Relaxed structures from a DFT study of interstitial H in amorphous Ga2O3

They can include metastable forms and reference structures, such as a clean host or a free molecule. Learned potentials proposed many of the starting structures, and made any amorphous part.

A periodic cell (Ga72HO108, net moment 1 μB), relaxed in r2SCAN:
181
Lattice="12.8654 0 0 0 12.8654 0 0 0 12.8654" pbc="T T T"
O 7.62 4.772 0.027
O 2.309 9.496 0.037
O 4.991 11.167 0.146
Ga 10.744 6.168 0.16
O 6.514 7.138 0.262
O 0.212 12.076 0.259
Ga 5.875 4.294 0.388
Ga 6.819 11.171 0.431
O 3.392 0.947 0.495
O 12.244 9.275 0.504
O 1.788 6.267 0.599
Ga 6.957 1.379 0.758
Ga 1.932 2.036 1.009
Ga 8.004 6.48 0.979
Ga 2.233 7.995 1.035
Ga 11.468 11.176 1.014
O 2.592 3.829 1.099
O 9.845 10.038 1.11
Ga 5.33 8.159 1.18
Ga 4.314 12.423 1.325
O 8.357 2.345 1.433
O 12.783 4.145 1.436
Ga 11.426 1.441 1.741
O 10.593 12.686 1.852
O 5.82 0.536 1.965
O 0.4 1.485 2.021
O 11.024 6.25 1.952
O 3.756 7.71 1.986
Ga 1.484 5.18 2.082
O 6.068 9.507 2.141
O 7.656 11.47 2.104
O 5.493 4.077 2.198
Ga 12.282 8.889 2.345
O 8.4 5.578 2.537
Ga 8.54 9.88 2.463
O 8.399 8.056 2.594
O 1.168 8.327 2.591
O 10.681 2.845 2.679
O 12.255 10.733 2.731
Ga 11.614 4.608 2.825
O 3.763 11.489 2.803
O 2.716 2.197 3.023
Ga 3.817 3.702 2.958
O 5.914 6.712 3.042
Ga 6.814 4.933 3.311
O 3.035 5.374 3.253
Ga 9.937 6.822 3.41
Ga 6.792 12.723 3.425
Ga 9.021 2.482 3.528
Ga 9.866 12.329 3.54
O 0.348 5.397 3.589
Ga 1.09 1.734 3.714
Ga 4.156 6.896 3.655
O 11.203 8.293 3.709
O 8.494 0.658 3.76
Ga 5.303 9.891 3.757
O 7.418 3.269 3.927
O 9.425 10.591 3.963
Ga 2.004 8.885 4.148
O 10.56 5.185 4.23
Ga 7.341 7.434 4.152
Ga 2.733 11.904 4.2
O 1.203 0.031 4.302
O 3.853 8.852 4.305
Ga 12.723 11.545 4.343
O 11.341 0.088 4.477
O 6.066 11.379 4.54
O 5.772 0.94 4.711
O 1.54 10.536 4.704
O 4.524 3.623 4.771
O 12.825 2.54 4.893
O 6.453 8.822 4.936
O 7.01 5.75 5.037
O 9.103 7.558 4.976
Ga 10.382 9.397 5.044
Ga 6.107 2.644 5.079
O 9.935 2.704 5.317
Ga 0.633 6.131 5.273
O 1.699 7.614 5.422
O 4.135 6.521 5.525
Ga 11.338 1.552 5.633
O 11.846 10.496 5.636
O 3.565 12.149 5.833
Ga 10.609 4.484 5.905
Ga 3.659 4.796 5.92
O 1.766 4.704 5.962
Ga 5.405 12.447 5.956
Ga 0.712 3.302 6.45
O 12.042 6.319 6.378
O 6.793 3.292 6.611
Ga 7.567 4.991 6.591
Ga 3.258 7.733 6.681
Ga 6.408 8.823 6.74
O 9.333 5.411 6.824
O 9.776 9.182 6.762
Ga 9.31 7.311 6.894
O 11.846 3.616 7.026
O 8.852 11.921 7.124
O 1.482 1.811 7.151
Ga 2.542 11.336 7.158
O 11.582 0.725 7.319
O 2.97 9.53 7.259
O 6.253 0.127 7.433
Ga 12.452 10.444 7.362
O 7.546 7.597 7.477
O 5.985 10.431 7.488
O 4.187 4.634 7.663
O 0.832 11.8 7.659
O 4.988 8.038 7.762
O 0.196 8.786 7.848
Ga 10.088 12.77 8.047
O 4.603 2.079 8.133
O 2.38 6.914 8.144
Ga 12.12 7.069 8.117
Ga 5.756 3.627 8.164
Ga 7.381 11.579 8.153
Ga 2.848 2.328 8.305
O 6.822 5.189 8.271
O 10.36 7.565 8.547
Ga 0.277 0.801 8.559
O 3.681 11.701 8.575
Ga 9.815 9.363 8.659
Ga 4.408 9.849 8.681
O 11.038 10.895 8.658
Ga 6.167 6.826 8.756
Ga 11.608 3.823 8.912
O 2.128 3.846 9.046
Ga 5.868 0.948 9.095
O 12.399 5.493 9.119
Ga 1.691 8.453 9.052
Ga 3.154 5.489 9.161
O 8.21 10.042 9.227
O 6.858 2.558 9.301
O 9.86 3.909 9.254
O 9.498 0.915 9.443
O 2.043 1.084 9.548
O 12.683 2.436 9.492
Ga 8.695 2.649 9.642
O 7.08 12.526 9.773
O 4.796 6.095 9.873
O 3.062 9.232 9.927
O 0.344 7.725 10.095
Ga 3.189 12.588 10.085
O 12.449 12.771 10.173
O 5.346 10.207 10.306
O 6.761 7.638 10.352
Ga 6.994 9.46 10.501
Ga 11.576 11.119 10.457
O 4.647 0.751 10.577
Ga 1.393 2.887 10.581
Ga 0.4 5.945 10.735
O 2.273 5.876 10.828
O 10.535 9.315 10.944
O 0.203 10.159 10.922
Ga 8.367 0.267 10.979
O 3.141 3.247 11.412
O 8.522 2.195 11.461
O 0.327 4.217 11.455
Ga 5.384 6.881 11.497
Ga 12.238 8.555 11.533
O 2.772 11.538 11.481
Ga 3.903 9.94 11.623
Ga 12.534 0.579 11.91
Ga 4.238 1.893 11.941
O 12.098 6.754 12.026
H 9.899 12.103 11.981
O 10.853 11.834 12.072
O 1.036 1.816 12.174
O 7.686 9.87 12.196
O 4.534 8.335 12.306
Ga 1.257 10.832 12.284
Ga 2.859 4.95 12.35
Ga 9.402 9.141 12.431
O 4.654 5.403 12.508
O 7.361 12.807 12.56
O 5.79 2.528 12.692
Ga 12.105 3.514 12.701
O 10.423 4.373 12.663
O 11.354 1.801 12.768
Ga 8.861 3.378 12.831
O 9.312 7.298 12.773

A periodic cell (Ga72HO108, net moment 1 μB), relaxed in HSE06:
181
Lattice="12.8654 0 0 0 12.8654 0 0 0 12.8654" pbc="T T T"
O 2.313 9.494 0.038
O 7.61 4.785 0.07
O 5.001 11.175 0.141
Ga 10.715 6.168 0.163
O 6.49 7.136 0.279
O 0.231 12.081 0.259
Ga 5.869 4.298 0.409
Ga 6.825 11.183 0.412
O 3.395 0.957 0.491
O 12.265 9.283 0.531
O 1.782 6.272 0.603
Ga 6.95 1.378 0.75
Ga 1.928 2.041 0.989
Ga 7.985 6.52 1.015
Ga 2.224 8 1.043
Ga 11.494 11.175 1.016
O 2.575 3.831 1.097
O 9.863 10.046 1.108
Ga 5.306 8.176 1.17
Ga 4.312 12.426 1.316
O 8.345 2.347 1.43
O 12.773 4.14 1.425
Ga 11.441 1.446 1.728
O 10.627 12.687 1.861
O 5.828 0.523 1.958
O 0.41 1.498 2.015
O 10.999 6.224 1.955
O 3.748 7.688 1.976
Ga 1.482 5.176 2.075
O 6.035 9.504 2.143
O 7.648 11.446 2.094
O 5.486 4.074 2.215
Ga 12.291 8.896 2.363
Ga 8.563 9.881 2.453
O 8.382 5.605 2.566
O 8.38 8.07 2.586
O 1.173 8.336 2.605
O 10.678 2.828 2.678
O 12.254 10.73 2.749
Ga 11.616 4.599 2.818
O 3.727 11.522 2.782
O 2.713 2.208 3.03
Ga 3.813 3.701 2.979
O 5.907 6.703 3.053
Ga 6.805 4.931 3.325
O 3.032 5.369 3.252
Ga 9.934 6.79 3.418
Ga 6.793 12.704 3.411
Ga 9.006 2.459 3.488
Ga 9.882 12.325 3.53
O 0.352 5.392 3.576
O 8.498 0.639 3.731
Ga 1.095 1.727 3.709
Ga 4.152 6.889 3.652
O 11.185 8.287 3.695
Ga 5.324 9.862 3.773
O 7.428 3.271 3.93
O 9.439 10.593 3.951
Ga 7.337 7.423 4.145
O 10.576 5.158 4.234
Ga 2.017 8.887 4.159
Ga 2.733 11.915 4.196
O 1.197 0.027 4.297
O 3.86 8.838 4.285
Ga 12.736 11.528 4.359
O 11.341 0.045 4.504
O 6.042 11.38 4.53
O 5.802 0.942 4.706
O 1.556 10.539 4.701
O 4.521 3.618 4.784
O 12.826 2.516 4.898
O 6.466 8.812 4.947
O 6.982 5.745 5.047
O 9.091 7.51 4.956
Ga 10.404 9.406 5.025
Ga 6.113 2.648 5.076
O 9.934 2.655 5.307
Ga 0.643 6.13 5.258
O 1.704 7.616 5.426
O 4.112 6.519 5.526
Ga 11.348 1.522 5.62
O 11.879 10.454 5.654
O 3.564 12.168 5.826
Ga 10.555 4.412 5.883
Ga 3.653 4.796 5.927
Ga 5.401 12.464 5.941
O 1.76 4.695 5.955
O 12.06 6.364 6.346
Ga 0.698 3.302 6.445
O 6.785 3.298 6.608
Ga 7.545 5.002 6.599
Ga 3.257 7.731 6.694
Ga 6.419 8.806 6.749
O 9.703 9.187 6.695
O 9.321 5.388 6.804
Ga 9.303 7.293 6.863
O 11.843 3.656 7.02
O 1.473 1.824 7.158
O 3.018 9.539 7.228
Ga 2.561 11.334 7.153
O 8.863 11.91 7.167
O 11.584 0.729 7.318
O 6.237 0.109 7.433
Ga 12.486 10.427 7.384
O 7.551 7.573 7.475
O 6.006 10.409 7.502
O 0.849 11.789 7.646
O 4.181 4.63 7.667
O 5 8.026 7.767
O 0.216 8.772 7.908
O 4.597 2.078 8.132
Ga 12.117 7.075 8.062
Ga 10.084 12.806 8.054
Ga 5.747 3.623 8.157
O 2.395 6.918 8.166
Ga 7.372 11.579 8.165
Ga 2.843 2.318 8.311
O 6.805 5.186 8.274
O 10.37 7.609 8.48
Ga 0.272 0.815 8.565
Ga 9.789 9.4 8.561
O 11.053 10.868 8.65
O 3.688 11.698 8.573
Ga 4.425 9.852 8.669
Ga 6.16 6.819 8.769
Ga 11.616 3.862 8.909
Ga 5.874 0.958 9.089
O 2.144 3.835 9.058
O 12.401 5.546 9.117
Ga 1.706 8.426 9.106
Ga 3.156 5.48 9.174
O 8.215 10.035 9.227
O 6.857 2.569 9.291
O 9.874 3.927 9.275
O 9.48 0.96 9.42
O 2.036 1.07 9.541
O 12.688 2.46 9.467
Ga 8.691 2.679 9.648
O 7.085 12.545 9.768
O 4.791 6.094 9.885
O 3.081 9.251 9.912
Ga 3.195 12.588 10.077
O 0.418 7.75 10.212
O 12.416 12.779 10.16
O 5.364 10.196 10.299
O 6.76 7.628 10.359
Ga 7.006 9.446 10.501
Ga 11.564 11.102 10.461
O 4.639 0.77 10.564
Ga 1.382 2.901 10.583
O 2.263 5.84 10.835
Ga 0.389 5.96 10.757
O 0.202 10.184 10.942
Ga 8.384 0.272 10.972
O 10.562 9.325 10.989
O 3.126 3.241 11.43
O 0.278 4.214 11.428
O 8.512 2.216 11.46
Ga 5.384 6.878 11.506
O 2.788 11.536 11.472
Ga 12.251 8.569 11.574
Ga 3.916 9.944 11.608
Ga 12.53 0.57 11.902
Ga 4.238 1.899 11.938
O 12.064 6.757 12.036
H 9.934 12.119 11.993
O 10.879 11.844 12.084
O 1.029 1.813 12.159
O 7.693 9.871 12.193
O 4.535 8.341 12.294
Ga 1.276 10.84 12.284
Ga 2.864 4.949 12.359
Ga 9.409 9.148 12.437
O 4.655 5.395 12.508
O 7.364 12.818 12.555
O 5.782 2.535 12.704
Ga 12.081 3.522 12.694
O 10.403 4.373 12.673
O 11.363 1.801 12.764
Ga 8.838 3.393 12.832
O 9.295 7.31 12.798

A periodic cell (Ga72HO108, charge -1), relaxed in r2SCAN:
181
Lattice="12.8654 0 0 0 12.8654 0 0 0 12.8654" pbc="T T T"
O 2.307 9.479 0.005
Ga 8.926 3.519 0.11
O 5.035 11.192 0.073
O 7.626 4.846 0.168
Ga 10.783 6.239 0.217
O 6.506 7.177 0.287
Ga 7.204 1.402 0.399
Ga 5.89 4.281 0.432
Ga 6.851 11.166 0.409
O 0.34 12.114 0.359
O 3.399 0.983 0.47
O 12.273 9.296 0.51
O 1.796 6.261 0.621
Ga 1.903 2.018 0.98
Ga 2.211 8.001 1.035
Ga 11.469 11.267 0.955
O 2.584 3.811 1.112
Ga 7.995 6.583 1.077
O 9.883 10.056 1.106
Ga 5.289 8.2 1.154
Ga 4.383 12.478 1.247
O 8.382 2.371 1.492
O 12.8 4.168 1.481
O 5.997 0.519 1.703
Ga 11.424 1.485 1.766
O 10.606 12.735 1.905
O 11.042 6.254 2.012
O 3.741 7.701 1.983
O 0.398 1.535 2.054
Ga 1.502 5.179 2.11
O 6.022 9.54 2.108
O 7.694 11.442 2.068
O 5.496 4.066 2.236
Ga 12.276 8.952 2.346
Ga 8.607 9.895 2.466
O 8.412 5.628 2.623
O 8.381 8.087 2.594
O 1.162 8.36 2.59
O 10.687 2.882 2.723
O 12.215 10.777 2.739
O 3.784 11.61 2.741
Ga 11.648 4.615 2.883
Ga 3.82 3.687 2.985
O 2.727 2.192 3.071
O 5.921 6.711 3.056
Ga 6.81 4.937 3.346
O 3.053 5.369 3.265
Ga 6.801 12.763 3.28
Ga 8.977 2.456 3.444
Ga 9.966 6.804 3.465
O 0.376 5.423 3.63
Ga 9.883 12.342 3.569
Ga 1.086 1.775 3.747
Ga 4.163 6.898 3.657
O 11.203 8.32 3.718
O 8.485 0.646 3.759
Ga 5.354 9.887 3.762
O 7.447 3.302 3.978
O 9.441 10.605 3.987
Ga 2.033 8.909 4.13
Ga 2.742 11.969 4.136
Ga 7.352 7.416 4.168
O 1.198 0.066 4.323
O 10.623 5.192 4.307
O 3.883 8.865 4.285
Ga 12.744 11.56 4.343
O 11.344 0.072 4.537
O 6.098 11.422 4.454
O 5.749 0.982 4.576
O 1.577 10.573 4.64
O 4.521 3.63 4.802
O 12.801 2.55 4.938
O 6.487 8.83 4.937
O 9.096 7.505 4.981
Ga 6.114 2.653 5.086
O 6.961 5.748 5.08
Ga 10.44 9.436 5.056
O 9.898 2.636 5.33
Ga 0.625 6.173 5.318
O 1.722 7.647 5.412
O 4.128 6.528 5.537
Ga 11.325 1.526 5.677
O 11.895 10.506 5.664
O 3.581 12.187 5.779
Ga 5.419 12.497 5.844
Ga 10.495 4.359 5.909
Ga 3.652 4.802 5.947
O 1.753 4.726 5.999
O 12.084 6.433 6.448
Ga 0.671 3.341 6.494
O 6.777 3.284 6.635
Ga 7.526 5.012 6.643
Ga 3.249 7.75 6.681
Ga 6.416 8.773 6.746
O 9.731 9.185 6.718
O 9.315 5.373 6.858
Ga 9.332 7.287 6.889
O 11.8 3.652 7.061
Ga 2.581 11.377 7.123
O 1.462 1.851 7.179
O 3.022 9.567 7.21
O 8.896 11.955 7.188
O 6.254 0.138 7.346
O 11.547 0.756 7.392
O 7.527 7.487 7.425
O 5.95 10.415 7.395
Ga 12.485 10.502 7.406
O 0.872 11.853 7.628
O 4.178 4.606 7.689
O 4.994 8.018 7.78
O 0.23 8.847 7.858
Ga 7.342 11.531 8.041
O 2.376 6.932 8.149
O 4.59 2.049 8.154
Ga 5.759 3.573 8.203
Ga 12.131 7.102 8.193
Ga 10.106 12.772 8.18
Ga 2.84 2.365 8.321
O 6.803 5.139 8.34
O 10.354 7.605 8.535
Ga 0.275 0.817 8.601
Ga 9.807 9.404 8.599
Ga 4.406 9.856 8.646
O 3.701 11.728 8.565
O 11.048 10.897 8.68
Ga 6.144 6.788 8.777
Ga 11.527 3.809 8.954
Ga 5.865 0.881 9.077
O 2.103 3.867 9.074
Ga 1.67 8.469 9.06
O 8.101 9.875 9.059
Ga 3.134 5.497 9.178
O 12.305 5.479 9.188
O 9.79 3.758 9.344
O 6.842 2.474 9.35
O 12.667 2.463 9.509
O 2.05 1.109 9.568
O 9.465 0.836 9.65
O 7.022 12.386 9.682
Ga 8.628 2.541 9.907
O 4.769 6.087 9.897
O 3.045 9.254 9.896
O 0.29 7.707 10.044
Ga 3.184 12.598 10.085
O 12.443 12.772 10.146
O 5.348 10.143 10.27
O 6.775 7.569 10.368
Ga 6.995 9.394 10.467
O 4.662 0.734 10.588
Ga 1.361 2.866 10.609
Ga 11.484 11.15 10.567
H 9.332 11.262 10.555
Ga 0.384 5.94 10.755
O 2.261 5.912 10.846
Ga 8.502 12.533 10.815
O 0.192 10.182 10.927
O 10.555 9.302 10.982
O 3.117 3.249 11.418
O 0.37 4.234 11.513
Ga 5.391 6.854 11.524
Ga 12.258 8.585 11.547
O 2.783 11.526 11.465
Ga 3.896 9.931 11.588
O 8.409 2.297 11.729
Ga 4.253 1.921 11.923
Ga 12.407 0.512 11.954
O 12.147 6.793 12.072
O 10.952 12.012 12.126
O 0.962 1.796 12.182
O 7.677 9.825 12.164
O 4.516 8.324 12.279
Ga 1.256 10.851 12.297
Ga 2.848 4.949 12.362
Ga 9.41 9.166 12.44
O 7.61 12.678 12.425
O 4.66 5.382 12.532
O 5.811 2.548 12.649
Ga 12.135 3.53 12.742
O 10.48 4.457 12.696
O 11.324 1.87 12.816
O 9.327 7.33 12.835

A periodic cell (Ga72HO108, charge -1), relaxed in HSE06:
181
Lattice="12.8654 0 0 0 12.8654 0 0 0 12.8654" pbc="T T T"
O 2.303 9.47 0.004
Ga 8.9 3.542 0.106
O 5.045 11.207 0.07
O 7.608 4.863 0.201
Ga 10.765 6.248 0.223
O 6.489 7.185 0.298
O 0.344 12.111 0.348
Ga 7.203 1.409 0.396
Ga 5.88 4.284 0.448
Ga 6.856 11.181 0.397
O 3.404 0.993 0.47
O 12.278 9.298 0.525
O 1.793 6.263 0.629
Ga 1.899 2.024 0.953
Ga 2.204 8.003 1.046
Ga 11.482 11.268 0.951
O 2.565 3.811 1.11
Ga 7.978 6.616 1.099
O 9.892 10.064 1.107
Ga 5.27 8.214 1.152
Ga 4.386 12.484 1.244
O 8.379 2.38 1.481
O 12.786 4.173 1.472
O 6.008 0.511 1.698
Ga 11.439 1.494 1.755
O 10.637 12.741 1.911
O 0.411 1.55 2.045
O 11.024 6.243 2.016
O 3.735 7.69 1.98
Ga 1.5 5.172 2.105
O 5.99 9.544 2.112
O 7.685 11.426 2.062
O 5.489 4.069 2.249
Ga 12.28 8.961 2.355
Ga 8.625 9.902 2.463
O 8.397 5.66 2.642
O 8.361 8.108 2.594
O 1.161 8.369 2.601
O 10.688 2.875 2.72
O 12.216 10.778 2.747
O 3.762 11.64 2.728
Ga 11.647 4.615 2.878
Ga 3.82 3.689 3.009
O 2.731 2.207 3.088
O 5.916 6.706 3.067
O 3.051 5.366 3.263
Ga 6.806 12.752 3.274
Ga 8.976 2.448 3.427
Ga 6.806 4.94 3.354
Ga 9.966 6.788 3.475
O 0.379 5.413 3.625
Ga 9.901 12.348 3.562
O 8.494 0.639 3.734
Ga 1.095 1.768 3.738
Ga 4.159 6.894 3.656
O 11.186 8.324 3.707
Ga 5.367 9.867 3.776
O 7.457 3.306 3.972
O 9.453 10.615 3.978
Ga 2.039 8.909 4.139
Ga 2.743 11.971 4.134
Ga 7.35 7.411 4.163
O 1.196 0.06 4.306
O 10.631 5.179 4.308
O 3.884 8.855 4.273
Ga 12.752 11.552 4.349
O 6.079 11.425 4.446
O 11.346 0.049 4.559
O 5.778 0.986 4.579
O 1.586 10.573 4.636
O 4.529 3.631 4.815
O 12.809 2.526 4.94
O 6.489 8.82 4.947
O 9.086 7.479 4.973
Ga 10.453 9.451 5.044
Ga 6.126 2.66 5.08
O 6.948 5.745 5.086
O 9.907 2.619 5.327
Ga 0.637 6.165 5.312
O 1.724 7.645 5.413
O 4.11 6.526 5.538
Ga 11.331 1.514 5.675
O 11.917 10.484 5.671
O 3.581 12.193 5.775
Ga 5.416 12.508 5.833
Ga 10.484 4.338 5.903
O 1.755 4.714 5.996
Ga 3.654 4.801 5.956
O 12.103 6.442 6.436
Ga 0.67 3.332 6.485
O 6.779 3.29 6.63
Ga 7.52 5.02 6.646
Ga 3.245 7.745 6.69
O 9.701 9.186 6.678
O 9.311 5.367 6.844
Ga 6.417 8.757 6.753
Ga 9.325 7.282 6.874
O 11.806 3.666 7.053
Ga 2.595 11.371 7.122
O 1.462 1.856 7.186
O 3.051 9.567 7.191
O 8.9 11.943 7.228
O 6.241 0.118 7.348
O 11.546 0.757 7.396
O 7.531 7.478 7.43
O 5.962 10.392 7.411
Ga 12.506 10.488 7.414
O 0.884 11.839 7.619
O 4.178 4.602 7.695
O 4.999 8.004 7.785
O 0.243 8.834 7.881
Ga 7.333 11.526 8.051
O 4.589 2.05 8.152
Ga 5.759 3.569 8.193
O 2.385 6.929 8.163
Ga 12.13 7.105 8.171
Ga 10.113 12.778 8.195
Ga 2.84 2.351 8.329
O 6.792 5.139 8.337
O 10.362 7.635 8.495
Ga 9.794 9.429 8.54
Ga 0.275 0.821 8.603
Ga 4.414 9.85 8.64
O 3.702 11.717 8.568
O 11.06 10.881 8.673
Ga 6.137 6.781 8.789
Ga 11.538 3.823 8.946
Ga 5.867 0.886 9.071
O 2.124 3.854 9.087
Ga 1.673 8.446 9.088
O 8.107 9.874 9.068
Ga 3.136 5.488 9.189
O 12.305 5.5 9.183
O 6.848 2.475 9.334
O 9.807 3.754 9.348
O 12.678 2.472 9.49
O 9.451 0.845 9.649
O 2.048 1.093 9.561
O 7.016 12.39 9.683
Ga 8.629 2.554 9.904
O 4.764 6.085 9.91
O 3.049 9.256 9.885
O 0.303 7.714 10.083
Ga 3.19 12.593 10.083
O 12.419 12.776 10.135
O 5.353 10.125 10.266
O 6.769 7.563 10.375
Ga 7 9.384 10.468
H 9.343 11.268 10.537
O 4.654 0.75 10.578
Ga 1.355 2.872 10.61
Ga 11.482 11.138 10.571
Ga 0.371 5.943 10.765
Ga 8.497 12.537 10.806
O 2.247 5.889 10.852
O 0.192 10.189 10.939
O 10.569 9.309 11.01
O 3.106 3.246 11.436
O 0.333 4.227 11.494
Ga 5.387 6.854 11.534
O 2.792 11.516 11.458
Ga 12.261 8.591 11.566
Ga 3.896 9.924 11.574
O 8.394 2.329 11.722
Ga 12.406 0.508 11.945
Ga 4.254 1.926 11.922
O 12.129 6.794 12.08
O 10.961 12.01 12.126
O 0.967 1.781 12.161
O 7.685 9.837 12.157
O 4.513 8.327 12.275
Ga 1.266 10.851 12.297
Ga 2.848 4.95 12.37
Ga 9.413 9.176 12.445
O 7.623 12.691 12.421
O 4.657 5.378 12.534
O 5.806 2.553 12.66
Ga 12.108 3.548 12.738
O 10.458 4.468 12.703
O 11.339 1.874 12.811
O 9.316 7.344 12.855

A periodic cell (Ga72HO108, charge +1), relaxed in r2SCAN:
181
Lattice="12.8654 0 0 0 12.8654 0 0 0 12.8654" pbc="T T T"
Ga 8.898 3.359 0.011
O 2.225 9.539 0.061
O 4.973 11.186 0.149
O 12.755 12.027 0.063
Ga 10.732 6.213 0.181
O 6.477 7.09 0.245
Ga 5.883 4.264 0.347
Ga 6.813 11.156 0.435
O 12.149 9.287 0.464
O 3.38 0.938 0.569
O 1.786 6.262 0.618
Ga 7.01 1.331 0.735
Ga 7.984 6.432 0.932
Ga 2.207 8.003 1.026
Ga 11.313 11.188 0.997
Ga 1.916 2.036 1.051
O 2.593 3.834 1.12
O 9.775 10.046 1.091
Ga 5.309 8.089 1.201
Ga 4.322 12.42 1.372
O 8.353 2.343 1.468
O 12.792 4.122 1.488
Ga 11.423 1.438 1.743
O 10.521 12.712 1.82
O 5.843 0.538 1.972
O 0.396 1.407 2.033
O 11.017 6.266 1.971
O 3.712 7.73 2.021
Ga 1.47 5.195 2.112
O 6.044 9.475 2.106
O 7.629 11.447 2.115
O 5.475 4.082 2.159
Ga 12.234 8.926 2.319
O 8.367 5.559 2.504
Ga 8.506 9.869 2.498
O 8.387 8.048 2.634
O 1.113 8.337 2.561
O 10.677 2.845 2.685
O 12.213 10.775 2.694
Ga 11.592 4.618 2.848
O 3.776 11.464 2.838
Ga 3.8 3.709 2.923
O 2.693 2.202 3.027
O 5.881 6.711 3.049
Ga 6.794 4.909 3.285
O 3.024 5.374 3.292
Ga 9.924 6.856 3.421
Ga 6.799 12.707 3.439
Ga 9.01 2.48 3.536
Ga 9.866 12.335 3.544
O 0.324 5.418 3.604
Ga 1.085 1.703 3.728
Ga 4.137 6.896 3.693
O 11.18 8.331 3.718
Ga 5.266 9.856 3.712
O 8.494 0.655 3.775
O 7.38 3.239 3.926
O 9.416 10.601 3.977
Ga 1.964 8.872 4.109
O 10.524 5.203 4.239
Ga 7.316 7.409 4.178
O 3.815 8.837 4.346
Ga 12.722 11.552 4.326
Ga 2.757 11.875 4.252
O 1.237 0.023 4.369
O 11.357 0.119 4.441
O 6.091 11.312 4.473
O 4.515 3.598 4.743
O 1.519 10.521 4.676
O 5.866 0.83 4.867
O 12.836 2.538 4.896
O 6.393 8.786 4.939
O 6.994 5.699 5.021
O 9.077 7.559 5.007
Ga 6.065 2.596 5.053
Ga 10.369 9.419 5.084
O 9.932 2.726 5.323
Ga 0.607 6.127 5.29
O 1.675 7.611 5.405
Ga 11.335 1.573 5.625
O 4.142 6.512 5.588
O 11.828 10.541 5.647
Ga 10.624 4.529 5.932
Ga 3.641 4.771 5.904
O 3.642 12.044 5.876
O 1.752 4.719 5.964
Ga 5.524 12.194 6.034
Ga 0.726 3.296 6.447
O 12.009 6.282 6.397
O 6.781 3.173 6.633
Ga 7.555 4.896 6.552
Ga 3.206 7.762 6.646
Ga 6.431 8.96 6.735
O 9.289 5.397 6.841
O 9.762 9.196 6.811
Ga 9.257 7.314 6.91
O 11.857 3.601 7.03
H 6.873 1.019 7.137
O 8.857 12.123 7.118
O 1.583 1.865 7.171
Ga 2.544 11.348 7.197
O 11.649 0.751 7.306
O 2.834 9.509 7.342
O 6.145 10.708 7.255
Ga 12.431 10.464 7.377
O 6.322 0.308 7.507
O 7.493 7.658 7.478
O 4.084 4.393 7.643
O 0.838 11.814 7.68
O 5 8.246 7.801
O 0.123 8.778 7.822
O 2.388 6.923 8.132
Ga 12.078 7.037 8.146
Ga 10.201 12.77 8.071
Ga 5.785 3.569 8.217
O 6.714 5.201 8.175
Ga 7.542 11.585 8.248
Ga 2.934 2.456 8.325
O 4.678 2.053 8.487
Ga 0.354 0.814 8.559
O 10.312 7.506 8.553
O 3.706 11.657 8.617
Ga 6.16 6.872 8.715
O 11.002 10.921 8.654
Ga 9.841 9.31 8.754
Ga 4.232 9.765 8.811
Ga 11.636 3.789 8.917
Ga 1.617 8.454 9.013
O 2.088 3.885 9.115
O 12.398 5.461 9.137
Ga 3.112 5.499 9.175
O 8.169 9.996 9.198
O 9.893 3.845 9.277
Ga 5.992 0.964 9.445
O 6.991 2.551 9.366
O 9.629 0.829 9.538
O 2.102 1.11 9.55
O 12.711 2.417 9.53
Ga 8.815 2.542 9.75
O 4.761 6.136 9.798
O 7.265 12.504 9.872
O 0.27 7.701 10.044
O 2.926 9.201 10.027
Ga 3.193 12.593 10.113
O 12.468 12.783 10.158
O 6.726 7.631 10.347
O 5.282 10.192 10.314
Ga 6.936 9.452 10.5
Ga 11.423 11.237 10.499
Ga 1.419 2.871 10.616
Ga 0.394 5.937 10.749
O 4.696 0.612 10.768
O 2.268 5.913 10.854
O 10.428 9.223 10.869
O 0.037 10.17 10.869
Ga 8.729 0.114 11.16
O 3.163 3.227 11.439
O 0.37 4.216 11.511
Ga 5.334 6.88 11.473
Ga 12.144 8.546 11.471
O 2.671 11.546 11.49
O 8.675 2.082 11.56
Ga 3.836 9.964 11.721
O 10.184 11.9 11.675
Ga 12.502 0.684 11.83
Ga 4.219 1.867 12.021
O 12.095 6.76 12.034
O 1.079 1.776 12.191
O 7.619 9.844 12.183
Ga 1.119 10.811 12.217
O 4.475 8.319 12.33
Ga 2.843 4.947 12.362
O 4.655 5.366 12.448
Ga 9.345 9.165 12.396
O 7.484 12.752 12.574
O 5.824 2.484 12.677
Ga 12.097 3.571 12.739
O 10.423 4.41 12.696
O 11.365 1.85 12.774
O 7.629 4.731 12.844
O 9.286 7.316 12.785
